Relaxed structures: Pna21 ZnGeN2(120) on C2/c BiVO4(11-1)

1 cell of ZnGeN2(120) on 2 of BiVO4(11-1), with [001] along [101]; the film is strained by +0.1% and −1.2% in the plane and +0.4% along its normal. The learned potential PET-MAD placed the film on the substrate, for up to three pairs of terminations. DFT then relaxed up to 6 Å on each side of the interface, with the rest of the substrate held and the rest of the film rigid, and the same atoms of each slab alone.

The interface (16 Bi, 28 Ge, 56 N, 64 O, 16 V and 28 Zn atoms), relaxed in r2SCAN+rVV10:
208
Lattice="5.1177 0 0 -0.0016 12.6431 0 0 0 50.4" pbc="T T F"
O 0.85 4.453 6.523
O 3.408 10.774 6.523
Bi 5.084 0.012 6.744
Bi 2.524 6.333 6.744
O 4.489 2.168 6.926
O 1.929 8.49 6.926
O 1.833 1.114 7.381
O 4.391 7.436 7.381
V 5.01 3.641 7.592
V 2.45 9.962 7.592
O 3.582 4.681 7.879
O 1.023 11.002 7.879
O 1.437 6.241 8.594
O 3.995 12.562 8.594
V 2.586 0.969 8.881
V 0.026 7.29 8.881
O 0.704 3.413 9.136
O 3.262 9.735 9.136
O 3.255 2.368 9.65
O 0.695 8.69 9.65
O 1.401 0.374 9.912
O 3.959 6.695 9.912
Bi 2.519 4.568 9.983
Bi 5.077 10.89 9.983
Bi 5.099 2.014 11.215
Bi 2.539 8.335 11.215
O 1.248 6.221 11.353
O 3.806 12.543 11.353
O 4.398 4.277 11.567
O 1.838 10.598 11.567
O 1.839 3.327 11.986
O 4.397 9.649 11.986
V 0.003 5.631 12.365
V 2.561 11.953 12.365
O 1.292 0.441 12.644
O 3.85 6.762 12.644
O 3.833 1.874 13.246
O 1.273 8.196 13.246
V 2.562 3.005 13.525
V 0.002 9.327 13.525
O 0.726 5.309 13.903
O 3.284 11.631 13.903
O 3.285 4.359 14.323
O 0.725 10.681 14.323
O 1.291 2.45 14.549
O 3.849 8.772 14.549
Bi 0.003 0.347 14.7
Bi 2.561 6.668 14.7
Bi 0.002 4.034 15.864
Bi 2.56 10.355 15.864
O 3.832 1.93 16.014
O 1.272 8.252 16.014
O 1.838 0.021 16.241
O 4.396 6.343 16.241
O 1.837 5.393 16.661
O 4.395 11.714 16.661
V 2.561 1.375 17.039
V 0.001 7.697 17.039
O 1.29 2.506 17.318
O 3.848 8.828 17.318
O 3.831 3.94 17.92
O 1.271 10.261 17.92
V 2.56 5.071 18.199
V 0 11.393 18.199
O 3.284 1.054 18.577
O 0.724 7.375 18.577
O 0.675 0.099 18.98
O 3.247 6.368 19.094
O 1.277 4.472 19.172
O 3.829 10.822 19.219
Bi 0.073 2.465 19.334
Bi 2.635 8.808 19.311
O 1.315 10.399 20.64
Bi 2.548 12.414 20.583
Bi 0.083 6.02 20.68
O 1.847 2.133 20.78
O 4.433 8.516 20.822
O 4.126 4.017 20.892
O 4.202 1.121 21.612
V 5.066 9.907 21.605
V 2.681 3.361 21.681
O 1.594 4.626 21.794
O 3.826 11.058 21.968
O 2.485 7.165 22.24
O 1.274 12.39 22.741
O 5.008 6.495 22.867
V 4.91 0.636 23.093
O 0.591 9.508 23.1
O 2.844 3.018 23.345
V 3.512 7.004 23.488
O 0.217 2.02 23.825
Bi 2.09 10.807 24.124
Bi 1.278 4.286 24.285
O 3.907 12.41 24.387
O 3.142 5.622 24.537
O 3.603 8.512 24.483
N 1.162 11.97 25.917
N 1.242 2.875 26.121
Ge 4.321 8.836 26.12
Ge 4.485 12.067 26.1
N 1.008 8.821 26.189
Zn 4.43 2.593 26.328
Zn 4.207 5.768 26.315
N 1.07 5.728 26.417
Zn 1.812 1.031 26.784
N 3.738 10.49 26.768
N 3.818 0.868 27.059
Ge 1.683 7.364 27.05
N 3.538 7.473 27.091
Zn 1.726 10.465 27.13
Ge 1.718 4.208 27.27
N 3.573 4.154 27.282
N 1.067 0.828 28.866
Ge 4.333 0.919 28.876
Zn 4.284 7.296 28.945
N 1.179 7.415 28.876
Zn 4.281 10.446 28.864
N 1.029 4.087 28.954
Ge 4.303 4.082 28.988
N 1.182 10.47 29.056
N 3.757 2.47 29.728
Ge 1.741 12.056 29.849
N 3.601 12.124 29.779
Zn 1.741 2.467 29.867
N 3.737 5.579 29.908
Zn 1.726 5.747 29.867
Ge 1.731 8.881 29.858
N 3.584 8.903 29.973
N 1.032 8.792 31.565
N 1.193 12.104 31.648
Zn 4.291 2.506 31.687
N 1.032 5.538 31.727
Ge 4.298 5.633 31.672
Ge 4.298 8.789 31.682
Zn 4.29 11.983 31.701
N 1.192 2.523 31.821
N 3.751 7.206 32.497
Ge 1.74 0.939 32.636
Ge 1.739 4.098 32.643
N 3.591 4.191 32.588
Zn 1.731 7.223 32.631
Zn 1.732 10.389 32.614
N 3.752 10.269 32.667
N 3.592 0.937 32.752
N 1.033 0.838 34.341
N 1.194 4.15 34.424
Ge 4.298 10.322 34.448
Ge 4.299 0.834 34.458
Zn 4.292 4.029 34.477
Zn 4.291 7.194 34.463
N 1.032 10.227 34.503
N 1.192 7.211 34.597
N 3.751 11.895 35.273
N 3.753 2.315 35.443
Zn 1.733 2.435 35.389
Ge 1.739 5.628 35.412
Ge 1.739 8.787 35.419
N 3.591 8.88 35.364
Zn 1.73 11.912 35.407
N 3.591 5.626 35.528
N 1.032 5.527 37.117
Ge 4.299 2.367 37.224
Ge 4.298 5.523 37.233
N 1.193 8.838 37.2
Zn 4.29 11.883 37.239
N 1.033 2.273 37.278
Zn 4.291 8.718 37.253
N 1.191 11.9 37.372
N 3.752 3.94 38.049
N 3.592 0.926 38.14
Ge 1.74 0.832 38.195
Zn 1.732 3.957 38.183
N 3.752 7.003 38.219
Zn 1.732 7.123 38.165
Ge 1.739 10.316 38.188
N 3.59 10.315 38.304
N 1.031 10.225 39.901
Zn 4.284 0.779 40.033
N 1.184 0.888 39.972
Zn 4.273 3.925 40.034
Ge 4.281 7.039 40.011
Ge 4.29 10.214 40.014
N 1.175 3.94 40.133
N 1.02 6.952 40.052
Zn 1.756 8.621 40.833
N 3.761 8.632 40.838
Ge 1.754 2.371 40.941
Ge 1.752 5.499 40.93
N 3.59 5.61 40.927
Zn 1.757 11.844 40.867
N 3.766 11.695 40.993
N 3.594 2.345 41.059
N 1.019 2.292 42.659
N 1.181 5.585 42.744
Ge 4.273 2.317 42.841
Ge 4.277 11.808 42.805
Zn 4.309 8.595 42.888
N 1.014 11.674 42.893
Zn 4.325 5.391 43.031
N 1.157 8.612 42.969
Zn 1.87 0.729 43.434
Ge 2.001 7.044 43.442
Ge 1.887 10.197 43.383
Zn 1.918 3.867 43.523
N 3.764 0.699 43.583
N 3.607 10.314 43.641
N 3.764 3.722 43.81
N 3.659 7.054 43.877

The strained slab of Pna21 ZnGeN2(120) alone (28 Ge, 56 N and 28 Zn atoms), relaxed in r2SCAN+rVV10:
112
Lattice="5.1177 0 0 -0.0016 12.6431 0 0 0 32" pbc="T T F"
N 1.209 2.741 7.111
N 1.111 12.055 7.056
N 1.062 8.794 7.293
Zn 4.471 2.589 7.407
N 1.207 5.765 7.353
Zn 4.424 5.734 7.486
Ge 4.457 8.91 7.543
Ge 4.562 12.061 7.479
Zn 1.769 1.075 7.889
Zn 1.759 10.511 8.035
N 3.731 10.49 7.999
Ge 1.719 4.145 8.082
Ge 1.728 7.3 8.125
N 3.586 7.436 8.072
N 3.741 0.877 8.192
N 3.583 4.17 8.277
N 1.044 4.115 9.875
N 1.215 7.411 9.942
N 1.037 0.849 10.009
Ge 4.319 0.96 9.998
Ge 4.323 4.088 9.99
Zn 4.323 7.262 10.059
N 1.206 10.471 10.097
Zn 4.318 10.483 10.091
N 3.744 2.52 10.8
Zn 1.722 2.534 10.892
Zn 1.733 5.683 10.896
Ge 1.74 8.891 10.917
Ge 1.729 12.062 10.917
N 3.586 12.153 10.883
N 3.752 5.572 10.961
N 3.599 8.88 11.035
N 1.04 8.788 12.631
Ge 4.307 5.628 12.738
Ge 4.306 8.784 12.747
N 1.201 12.1 12.714
Zn 4.3 2.501 12.753
N 1.041 5.534 12.792
Zn 4.299 11.979 12.767
N 1.201 2.518 12.886
N 3.76 7.201 13.563
Ge 1.748 0.935 13.702
Ge 1.748 4.093 13.708
N 3.599 4.187 13.654
Zn 1.739 7.219 13.697
N 3.76 10.265 13.733
Zn 1.74 10.385 13.679
N 3.6 0.933 13.818
N 1.041 0.833 15.407
Ge 4.307 0.83 15.523
Zn 4.3 4.024 15.543
N 1.202 4.145 15.49
Zn 4.299 7.19 15.529
Ge 4.306 10.317 15.514
N 1.04 10.223 15.568
N 1.2 7.207 15.662
N 3.759 11.89 16.339
N 3.599 8.876 16.43
N 3.761 2.31 16.509
Zn 1.741 2.43 16.455
Ge 1.748 5.623 16.477
Ge 1.747 8.782 16.484
Zn 1.739 11.907 16.473
N 3.599 5.621 16.594
N 1.04 5.522 18.183
N 1.041 2.268 18.344
Ge 4.307 2.363 18.29
Ge 4.306 5.518 18.299
Zn 4.299 8.713 18.319
N 1.202 8.834 18.266
Zn 4.298 11.879 18.305
N 1.199 11.895 18.438
N 3.76 3.936 19.115
N 3.6 0.921 19.206
Zn 1.74 3.953 19.249
Zn 1.741 7.119 19.231
Ge 1.748 0.828 19.26
N 3.761 6.999 19.285
Ge 1.747 10.312 19.253
N 3.599 10.31 19.37
N 1.192 0.884 21.038
N 1.039 10.221 20.967
Zn 4.292 0.774 21.098
Zn 4.281 3.921 21.099
N 1.028 6.947 21.117
Ge 4.29 7.035 21.077
Ge 4.299 10.21 21.079
N 1.183 3.936 21.198
Zn 1.764 8.617 21.899
N 3.769 8.627 21.903
Zn 1.765 11.84 21.933
Ge 1.762 2.367 22.007
Ge 1.76 5.494 21.996
N 3.599 5.606 21.993
N 3.602 2.341 22.124
N 3.774 11.691 22.058
N 1.027 2.287 23.724
N 1.19 5.58 23.81
Ge 4.281 2.313 23.907
Ge 4.286 11.804 23.87
N 1.165 8.608 24.035
Zn 4.317 8.591 23.953
N 1.022 11.669 23.959
Zn 4.333 5.386 24.097
Ge 1.896 10.193 24.448
Zn 1.879 0.724 24.5
Ge 2.009 7.04 24.508
N 3.772 0.695 24.649
Zn 1.926 3.863 24.588
N 3.615 10.309 24.707
N 3.773 3.718 24.876
N 3.667 7.05 24.943
